Relaxed structures from a DFT study of the reaction CH3* → CH3(g) (desorption of a radical) at a surface Ga atom at the trench's edge on otherwise clean GaAs(001)-β2(2×4)

They can include metastable forms and reference structures, such as a clean host or a free molecule. Learned potentials proposed many of the starting structures, and made any amorphous part.

A slab (As56CGa44H27, net moment 1 μB), relaxed in r2SCAN+rVV10 with the first 56 atoms held:
128
Lattice="15.9741 0 0 0 15.9741 0 0 0 22.5" pbc="T T F"
H 0.833 0 6
H 3.16 0 6
H 7.154 0 6
H 8.82 0 6
H 11.147 0 6
H 15.141 0 6
H 3.16 3.994 6
H 4.827 3.994 6
H 7.154 3.994 6
H 11.147 3.994 6
H 12.814 3.994 6
H 15.141 3.994 6
H 0.833 7.987 6
H 3.16 7.987 6
H 7.154 7.987 6
H 8.82 7.987 6
H 11.147 7.987 6
H 15.141 7.987 6
H 3.16 11.981 6
H 4.827 11.981 6
H 7.154 11.981 6
H 11.147 11.981 6
H 12.814 11.981 6
H 15.141 11.981 6
As 1.997 0 6.994
As 5.99 0 6.994
As 9.984 0 6.994
As 13.977 0 6.994
As 1.997 3.994 6.994
As 5.99 3.994 6.994
As 9.984 3.994 6.994
As 13.977 3.994 6.994
As 1.997 7.987 6.994
As 5.99 7.987 6.994
As 9.984 7.987 6.994
As 13.977 7.987 6.994
As 1.997 11.981 6.994
As 5.99 11.981 6.994
As 9.984 11.981 6.994
As 13.977 11.981 6.994
Ga 1.997 1.997 8.406
Ga 5.99 1.997 8.406
Ga 9.984 1.997 8.406
Ga 13.977 1.997 8.406
Ga 1.997 5.99 8.406
Ga 5.99 5.99 8.406
Ga 9.984 5.99 8.406
Ga 13.977 5.99 8.406
Ga 1.997 9.984 8.406
Ga 5.99 9.984 8.406
Ga 9.984 9.984 8.406
Ga 13.977 9.984 8.406
Ga 1.997 13.977 8.406
Ga 5.99 13.977 8.406
Ga 9.984 13.977 8.406
Ga 13.977 13.977 8.406
As 4.012 2.006 9.806
As 11.973 1.965 9.758
As 0.047 2.076 9.758
As 8.004 2.09 9.81
As 8.002 5.905 9.804
As 4.013 5.979 9.809
As 4.014 10.001 9.807
As 8.006 10.046 9.814
As 11.972 9.955 9.756
As 0.047 10.065 9.758
As 8.003 13.896 9.807
As 4.014 13.971 9.809
As 12.047 5.989 9.911
As 15.955 5.951 9.896
As 15.956 13.941 9.897
As 12.048 13.981 9.901
Ga 8.058 0.007 11.068
Ga 4.066 7.988 11.15
Ga 8.086 7.962 11.093
Ga 4.075 0.003 11.16
Ga 12.331 0.075 11.226
Ga 15.782 0.107 11.162
Ga 12.295 8.072 11.242
Ga 15.768 8.092 11.154
Ga 12.155 3.875 11.295
Ga 15.902 3.92 11.347
Ga 4.092 3.989 11.283
Ga 12.207 11.882 11.262
Ga 15.915 11.911 11.346
Ga 4.098 11.988 11.288
Ga 8.055 11.972 11.344
Ga 8.076 4.009 11.365
As 10.143 7.949 12.443
As 1.937 8.005 12.442
As 10.15 15.972 12.415
As 1.949 0.015 12.452
As 6.088 0.004 12.464
As 6.085 8.009 12.454
As 14.075 0.733 12.817
As 14.026 3.271 12.811
As 2.08 3.986 12.757
As 6.059 3.978 12.83
As 10.074 4.007 12.778
As 14.069 8.725 12.81
As 14.034 11.262 12.81
As 2.087 11.986 12.76
As 6.063 11.992 12.841
As 10.093 11.986 12.766
Ga 2.683 1.853 13.825
Ga 9.5 1.861 13.791
Ga 2.635 6.14 13.791
Ga 2.666 9.846 13.811
Ga 9.513 9.84 13.785
Ga 2.673 14.134 13.805
Ga 9.471 14.127 13.797
Ga 5.96 6.168 14.047
Ga 6.084 1.789 14.111
Ga 10.183 6.128 14.119
Ga 6.047 9.799 14.099
Ga 6.079 14.188 14.104
H 12.675 5.976 14.612
C 11.795 6.137 15.237
As 8.055 6.823 15.213
As 4.136 1.251 15.615
As 8.049 1.258 15.595
As 4.088 6.735 15.592
As 4.113 9.243 15.606
As 8.029 9.254 15.573
As 4.127 14.718 15.602
As 8.033 14.723 15.605
H 11.897 7.095 15.749
H 11.741 5.338 15.978

A slab (As56Ga44H24), relaxed in r2SCAN+rVV10 with the first 56 atoms held:
124
Lattice="15.9741 0 0 0 15.9741 0 0 0 22.5" pbc="T T F"
H 0.833 0 6
H 3.16 0 6
H 7.154 0 6
H 8.82 0 6
H 11.147 0 6
H 15.141 0 6
H 3.16 3.994 6
H 4.827 3.994 6
H 7.154 3.994 6
H 11.147 3.994 6
H 12.814 3.994 6
H 15.141 3.994 6
H 0.833 7.987 6
H 3.16 7.987 6
H 7.154 7.987 6
H 8.82 7.987 6
H 11.147 7.987 6
H 15.141 7.987 6
H 3.16 11.981 6
H 4.827 11.981 6
H 7.154 11.981 6
H 11.147 11.981 6
H 12.814 11.981 6
H 15.141 11.981 6
As 1.997 0 6.994
As 5.99 0 6.994
As 9.984 0 6.994
As 13.977 0 6.994
As 1.997 3.994 6.994
As 5.99 3.994 6.994
As 9.984 3.994 6.994
As 13.977 3.994 6.994
As 1.997 7.987 6.994
As 5.99 7.987 6.994
As 9.984 7.987 6.994
As 13.977 7.987 6.994
As 1.997 11.981 6.994
As 5.99 11.981 6.994
As 9.984 11.981 6.994
As 13.977 11.981 6.994
Ga 1.997 1.997 8.406
Ga 5.99 1.997 8.406
Ga 9.984 1.997 8.406
Ga 13.977 1.997 8.406
Ga 1.997 5.99 8.406
Ga 5.99 5.99 8.406
Ga 9.984 5.99 8.406
Ga 13.977 5.99 8.406
Ga 1.997 9.984 8.406
Ga 5.99 9.984 8.406
Ga 9.984 9.984 8.406
Ga 13.977 9.984 8.406
Ga 1.997 13.977 8.406
Ga 5.99 13.977 8.406
Ga 9.984 13.977 8.406
Ga 13.977 13.977 8.406
As 4.014 2.007 9.808
As 11.971 1.963 9.762
As 0.047 2.076 9.759
As 8.005 2.076 9.805
As 8.004 5.909 9.807
As 4.015 5.979 9.81
As 4.014 9.994 9.808
As 11.971 9.95 9.762
As 0.047 10.063 9.759
As 8.005 10.063 9.805
As 8.004 13.896 9.807
As 4.015 13.966 9.81
As 12.046 5.992 9.906
As 15.956 5.952 9.897
As 15.956 13.939 9.897
As 12.046 13.979 9.906
Ga 8.055 -0.001 11.076
Ga 8.055 7.986 11.076
Ga 4.077 0 11.157
Ga 12.33 0.074 11.234
Ga 15.786 0.104 11.161
Ga 4.077 7.987 11.157
Ga 12.33 8.061 11.234
Ga 15.786 8.091 11.161
Ga 12.202 3.889 11.272
Ga 15.919 3.921 11.349
Ga 4.101 3.992 11.287
Ga 8.051 3.991 11.349
Ga 12.202 11.876 11.272
Ga 15.919 11.908 11.349
Ga 4.101 11.979 11.287
Ga 8.051 11.978 11.349
As 1.95 0.011 12.45
As 10.147 0.004 12.427
As 1.95 7.998 12.45
As 10.146 7.992 12.427
As 6.086 7.985 12.468
As 6.086 15.972 12.468
As 14.079 0.734 12.818
As 14.036 3.272 12.813
As 2.091 3.989 12.762
As 6.062 3.989 12.843
As 10.083 3.983 12.775
As 14.079 8.721 12.818
As 14.036 11.259 12.813
As 2.091 11.976 12.762
As 6.062 11.976 12.844
As 10.083 11.97 12.775
Ga 9.461 1.848 13.821
Ga 2.681 1.851 13.822
Ga 2.671 6.14 13.802
Ga 9.469 6.132 13.804
Ga 2.681 9.838 13.822
Ga 9.461 9.835 13.821
Ga 2.671 14.127 13.802
Ga 9.469 14.119 13.804
Ga 6.077 1.791 14.106
Ga 6.076 6.187 14.102
Ga 6.077 9.778 14.107
Ga 6.076 14.174 14.102
As 4.132 1.247 15.612
As 8.021 1.244 15.622
As 4.124 6.726 15.599
As 8.026 6.721 15.61
As 4.132 9.234 15.612
As 8.021 9.231 15.622
As 4.124 14.713 15.599
As 8.026 14.708 15.61
